Relaxed surfaces of ZrH2 (I4/mmm)

Miller indices refer to the conventional cell with roughly a = 3.5 Å, c = 4.4 Å. A slab's termination, or an adsorbate's site, needn't be the most stable one. Unless it was free, the lattice is the bulk crystal's, which may come from another functional.

A (101) slab (12 H and 6 Zr atoms), relaxed in r2SCAN:
18
Lattice="3.3331 0 0 1.4739 2.9895 0 0 0 30.1627" pbc="T T F"
H 0.131 0.082 7.353
Zr 1.76 1.094 8.209
H 3.438 2.138 8.833
H 1.987 1.235 10.216
Zr 3.679 2.288 10.952
H 0.54 0.336 11.634
H 3.9 2.426 13.011
Zr 0.769 0.478 13.701
H 2.434 1.514 14.393
H 0.967 0.601 15.769
Zr 2.632 1.637 16.462
H 4.308 2.679 17.152
H 2.861 1.779 18.528
Zr 4.529 2.816 19.211
H 1.414 0.88 19.946
H 4.769 2.966 21.329
Zr 1.641 1.021 21.954
H 3.269 2.033 22.809

A (112) slab (40 H and 20 Zr atoms), relaxed in r2SCAN:
60
Lattice="3.3331 0 0 0 9.9575 0 0 0 31.5538" pbc="T T F"
H 1.576 1.243 7.482
H 1.576 8.714 7.482
Zr 3.223 0 7.866
H 0.025 3.716 8.959
H 0.025 6.242 8.959
Zr 1.68 2.506 9.194
Zr 1.68 7.452 9.194
H 0.015 1.315 9.297
H 0.015 8.642 9.297
Zr 0.125 4.979 10.634
H 1.788 1.299 10.845
H 1.794 3.767 10.77
H 1.794 6.191 10.77
H 1.788 8.658 10.845
Zr 0.122 0 10.921
H 0.26 3.788 12.413
H 0.26 6.169 12.413
H 0.264 1.306 12.507
Zr 1.927 2.536 12.484
Zr 1.927 7.421 12.484
H 0.264 8.651 12.507
Zr 0.421 0 14.127
H 2.085 1.256 14.127
H 2.082 3.761 14.124
Zr 0.415 4.979 14.108
H 2.082 6.196 14.124
H 2.085 8.702 14.127
H 0.578 1.26 15.777
Zr 2.245 2.502 15.777
H 0.578 3.752 15.777
H 0.578 6.205 15.777
Zr 2.245 7.456 15.777
H 0.578 8.698 15.777
Zr 0.735 0 17.427
H 2.404 1.256 17.426
H 2.408 3.761 17.43
Zr 0.741 4.979 17.446
H 2.408 6.196 17.43
H 2.404 8.702 17.426
H 0.892 1.306 19.046
H 0.892 8.651 19.046
Zr 2.562 2.536 19.07
H 0.896 3.788 19.141
H 0.896 6.169 19.141
Zr 2.562 7.421 19.07
Zr 1.034 0 20.633
H 2.702 1.299 20.708
H 2.702 8.658 20.708
H 2.695 3.767 20.784
H 2.695 6.191 20.784
Zr 1.031 4.979 20.92
H 1.141 1.315 22.257
H 1.141 8.642 22.257
Zr 2.81 2.506 22.36
Zr 2.81 7.452 22.36
H 1.131 3.716 22.595
H 1.131 6.242 22.595
Zr 1.266 0 23.688
H 2.913 1.243 24.071
H 2.913 8.714 24.071

A (213) slab (20 H and 10 Zr atoms), relaxed in r2SCAN:
30
Lattice="3.3331 0 0 -1.4739 7.6494 0 0 0 25.2356" pbc="T T F"
H 2.393 2.077 7.388
Zr 0.714 0.95 8.023
H 0.911 7.361 7.951
H 0.829 4.773 8.375
Zr 2.481 3.61 8.843
H 0.813 2.476 9.216
H -0.729 7.536 9.682
Zr 0.927 6.307 9.792
H -0.743 5.145 10.157
H 2.538 2.741 10.705
Zr 0.859 1.464 11.057
H 2.521 0.198 11.283
H 0.998 5.472 11.748
Zr -0.673 4.267 12.075
H 0.989 3.083 12.341
H 0.938 0.5 12.894
Zr 1.126 6.964 13.16
H -0.545 5.76 13.488
H -0.594 3.385 13.952
Zr 1.067 2.118 14.179
H 2.722 0.841 14.531
H 1.196 6.087 15.079
Zr -0.474 4.925 15.444
H 1.182 3.696 15.554
H 1.114 1.107 16.02
Zr 1.305 7.622 16.392
H -0.376 6.459 16.86
Zr 1.213 2.633 17.212
H -0.458 3.87 17.285
H 2.867 1.505 17.848
